Relaxed point defects in Na2SrMnV2O8 (P21/c)

Each is one defect in a periodic cell, named by the atoms that it adds and removes. Nearby atoms may have rearranged, and its site needn't be the most stable one. Unless it was free, the lattice is the bulk crystal's, which may come from another functional.

One interstitial Ti atom (Mn8Na16O64Sr8TiV16, net moment 42 μB), relaxed in r2SCAN+U with the lattice free:
113
Lattice="0.0592 5.5821 -9.6345 -0.0951 0.0643 19.3074 13.6644 -11.1677 9.5677" pbc="T T T"
Mn 0.065 2.804 -4.829
O 1.255 4.56 -4.504
O 1.775 1.7 -4.061
Na 5.809 -0.251 -3.369
O 10.168 -3.022 -1.842
Na 1.217 2.541 -1.81
O 3.45 2.482 -1.308
O 5.815 -1.746 -1.018
Sr 3.459 -0.35 -0.436
Mn 0.075 0.024 -0.007
O 1.161 3.84 0.241
O 1.764 1.091 0.802
O 8.243 -1.302 0.999
O 10.348 -2.976 1.089
Na 5.707 -2.768 1.308
O 5.301 -0.009 1.309
V 1.846 2.719 1.368
O 12.683 -5.652 1.859
V 8.705 -2.885 1.869
O 0.958 2.76 2.842
O 10.204 -5.22 2.992
V 5.027 0.217 3.007
Na 1.165 0.239 3.077
V 11.803 -5.666 3.338
O 3.412 0.037 3.427
O 5.629 -3.829 3.501
O 8.566 -2.534 3.579
O 5.92 -0.941 3.917
Sr 3.413 -2.445 4.35
Mn 6.864 -2.76 4.82
Mn 0.002 2.854 4.764
Sr 10.324 -3.113 5.196
O 1.223 4.577 5.154
O 1.701 1.735 5.532
O 7.925 -4.515 5.769
O 10.329 -5.792 5.962
O 5.187 -2.718 6.15
O 8.071 -1.71 6.191
V 1.827 0.15 6.219
Na 5.645 -0.162 6.278
Na 12.551 -5.836 6.384
V 8.755 -5.808 6.539
O 12.747 -8.216 6.577
O 3.392 -0.287 6.668
O 0.874 0.15 7.66
V 4.997 -3 7.844
O 10.313 -3.057 7.871
Na 1.126 2.639 7.895
Ti 11.872 -8.27 8.148
Na 8.001 -2.981 8.162
O 8.715 -5.648 8.292
O 5.827 -4.452 8.258
O 3.314 2.752 8.298
O 5.726 -1.714 8.74
O 11.711 -6.599 8.953
O 12.617 -9.498 9.207
V 9.642 -7.269 9.323
Sr 3.354 -0.38 9.256
Mn 13.648 -5.568 9.54
Mn 6.894 -5.621 9.62
Mn 6.771 0.016 9.645
Sr 10.489 -4.645 10.033
O 1.164 3.911 10.014
O 1.655 1.116 10.392
O 8.042 -3.908 10.592
O 7.767 -1.208 10.984
O 5.089 0.106 10.996
V 1.853 2.712 11.042
Na 5.618 -2.516 11.099
Na 12.431 -8.237 11.293
O 3.351 -2.349 11.367
O 12.7 -5.5 11.483
V 8.669 -2.553 11.462
O 1.001 2.748 12.545
O 10.262 -5.071 12.607
Na 1.103 0.288 12.729
V 4.923 0.302 12.702
Na 8.104 -5.698 12.901
V 11.825 -5.607 12.963
O 5.502 -3.786 13.083
O 8.47 -2.691 13.168
O 3.316 0.235 13.181
O 11.94 -7.24 13.523
O 5.757 -0.96 13.543
O 12.453 -10.078 14.027
Sr 3.363 -2.336 14.023
Mn 6.773 -2.807 14.415
Sr 10.291 -3.104 14.85
O 7.808 -4.532 15.401
O 7.919 -1.606 15.745
O 10.29 -5.689 15.774
O 5.126 -2.797 15.763
V 1.871 0.157 15.857
O 12.661 -8.177 16.226
V 8.674 -5.775 16.245
Na 12.56 -5.639 16.158
O 3.463 -0.275 16.207
O 1.027 0.111 17.356
Na 7.746 -3.243 17.466
V 4.861 -2.932 17.468
V 11.857 -8.139 17.738
O 8.421 -5.568 17.946
O 5.545 -4.433 17.964
O 12.014 -6.563 18.378
O 12.584 -9.253 18.834
Sr 10.271 -5.272 19.648
O 7.668 -4.038 20.386
O 10.228 -7.911 20.605
Na 12.554 -7.985 20.98
O 3.388 -2.457 21.019
Na 7.891 -5.584 22.71
O 11.913 -7.207 23.251
O 12.471 -10.087 23.713
